Relaxed structures: P42/mnm CrO2(100) on Fm-3m Ag(100)

2 cells of CrO2(100) on 3 of Ag(100), with [001] along [011]; the film is strained by −0.9% and −1.7% in the plane and +1.5% along its normal. The learned potential PET-MAD placed the film on the substrate, for up to three pairs of terminations. DFT then relaxed up to 6 Å on each side of the interface, with the rest of the substrate held and the rest of the film rigid, and the same atoms of each slab alone.

The interface (18 Ag, 12 Cr and 24 O atoms), relaxed in r2SCAN+rVV10:
54
Lattice="2.8869 0 0 0 8.6606 0 0 0 38.4" pbc="T T F"
Ag 1.441 1.445 6.659
Ag 1.441 4.332 6.659
Ag 1.441 7.219 6.659
Ag 2.885 0 8.666
Ag 2.885 2.887 8.666
Ag 2.885 5.774 8.666
Ag 1.444 1.445 10.712
Ag 1.444 4.332 10.712
Ag 1.444 7.219 10.712
Ag 2.885 0.01 12.751
Ag 2.884 2.873 12.756
Ag 0 5.767 12.766
Ag 1.434 1.438 14.833
Ag 1.441 4.279 14.794
Ag 1.441 7.253 14.774
Ag 0.002 5.764 16.676
Ag 2.875 8.604 16.846
Ag 2.873 2.946 16.874
O 2.866 1.486 18.577
O 2.864 6.166 18.816
Cr 1.422 1.001 19.775
Cr 1.42 5.456 19.798
O 2.864 4.368 20.409
O 2.865 0.049 20.517
O 1.421 2.263 21.009
O 1.421 6.59 21.125
Cr 2.864 3.166 21.921
Cr 2.864 7.504 22.006
O 1.42 4.072 22.733
O 1.421 8.395 22.8
O 2.864 1.895 23.302
O 2.864 6.216 23.327
Cr 1.42 1.032 24.185
Cr 1.42 5.339 24.182
O 2.863 0.15 25.046
O 2.863 4.48 25.046
O 1.42 2.315 25.517
O 1.42 6.645 25.517
Cr 2.863 3.17 26.399
Cr 2.863 7.5 26.399
O 1.42 4.025 27.281
O 1.42 8.355 27.281
O 2.863 1.859 27.752
O 2.863 6.19 27.752
Cr 1.42 1.005 28.634
Cr 1.42 5.335 28.634
O 2.863 0.15 29.517
O 2.863 4.48 29.517
O 1.42 2.315 29.987
O 1.42 6.645 29.987
Cr 2.863 3.17 30.87
Cr 2.863 7.5 30.87
O 1.42 4.025 31.752
O 1.42 8.355 31.752

The strained slab of P42/mnm CrO2(100) alone (12 Cr and 24 O atoms), relaxed in r2SCAN+rVV10:
36
Lattice="2.8869 0 0 0 8.6606 0 0 0 26.88" pbc="T T F"
O 0.048 1.059 6.984
O 0.048 5.389 6.984
Cr 1.491 0.511 7.915
Cr 1.491 4.841 7.915
O 0.049 3.73 8.612
O 0.049 8.06 8.612
O 1.49 1.644 9.258
O 1.49 5.974 9.258
Cr 0.046 2.595 10.115
Cr 0.046 6.925 10.115
O 1.49 3.493 10.917
O 1.49 7.823 10.917
O 0.047 1.316 11.482
O 0.047 5.647 11.482
Cr 1.49 0.442 12.342
Cr 1.49 4.773 12.342
O 0.048 3.901 13.205
O 0.048 8.231 13.205
O 1.491 1.736 13.675
O 1.491 6.066 13.675
Cr 0.048 2.59 14.558
Cr 0.048 6.921 14.558
O 1.491 3.445 15.44
O 1.491 7.775 15.44
O 0.048 1.28 15.911
O 0.048 5.61 15.911
Cr 1.491 0.425 16.793
Cr 1.491 4.755 16.793
O 0.048 3.901 17.675
O 0.048 8.231 17.675
O 1.491 1.736 18.146
O 1.491 6.066 18.146
Cr 0.048 2.59 19.028
Cr 0.048 6.921 19.028
O 1.491 3.445 19.911
O 1.491 7.775 19.911
